Relaxed structures: Ca2NCl

In Ca2NCl, one N atom in 9 was replaced by C, O or S. All runs used one cell of 36 atoms, in which the atoms and the lattice relaxed.

C substituting for N in Ca2NCl (P-3m1), 1 in 9, spin-polarized, relaxed in PBE (Quantum ESPRESSO):
{"group": "R-3m", "cell": {"a": 10.931, "c": 20.624}, "sites": [["C", "3b", 0, 0, 0.5], ["Ca", "18h", 0.103, 0.5515, 0.1057], ["Ca", "18h", 0.1108, 0.5554, 0.4391], ["Ca", "18h", 0.1109, 0.2218, 0.1057], ["Cl", "3a", 0, 0, 0], ["Cl", "6c", 0, 0, 0.337], ["Cl", "18f", 0, 0.3327, 0], ["N", "6c", 0, 0, 0.1673], ["N", "18g", 0, 0.3363, 0.5]]}

O substituting for N in Ca2NCl (P-3m1), 1 in 9, spin-polarized, relaxed in PBE (Quantum ESPRESSO):
{"group": "R-3m", "cell": {"a": 10.845, "c": 20.573}, "sites": [["Ca", "18h", 0.1075, 0.5538, 0.105], ["Ca", "18h", 0.1109, 0.2218, 0.1053], ["Ca", "18h", 0.111, 0.5555, 0.4386], ["Cl", "3a", 0, 0, 0], ["Cl", "6c", 0, 0, 0.338], ["Cl", "18f", 0, 0.3343, 0], ["N", "6c", 0, 0, 0.168], ["N", "18g", 0, 0.3303, 0.5], ["O", "3b", 0, 0, 0.5]]}

S substituting for N in Ca2NCl (P-3m1), 1 in 9, spin-polarized, relaxed in PBE (Quantum ESPRESSO):
{"group": "R-3m", "cell": {"a": 10.991, "c": 20.717}, "sites": [["Ca", "18h", 0.0884, 0.5442, 0.102], ["Ca", "18h", 0.1108, 0.2215, 0.7734], ["Ca", "18h", 0.1109, 0.2218, 0.1052], ["Cl", "3a", 0, 0, 0], ["Cl", "6c", 0, 0, 0.3323], ["Cl", "18f", 0, 0.3323, 0], ["N", "6c", 0, 0, 0.1659], ["N", "18g", 0, 0.3352, 0.5], ["S", "3b", 0, 0, 0.5]]}
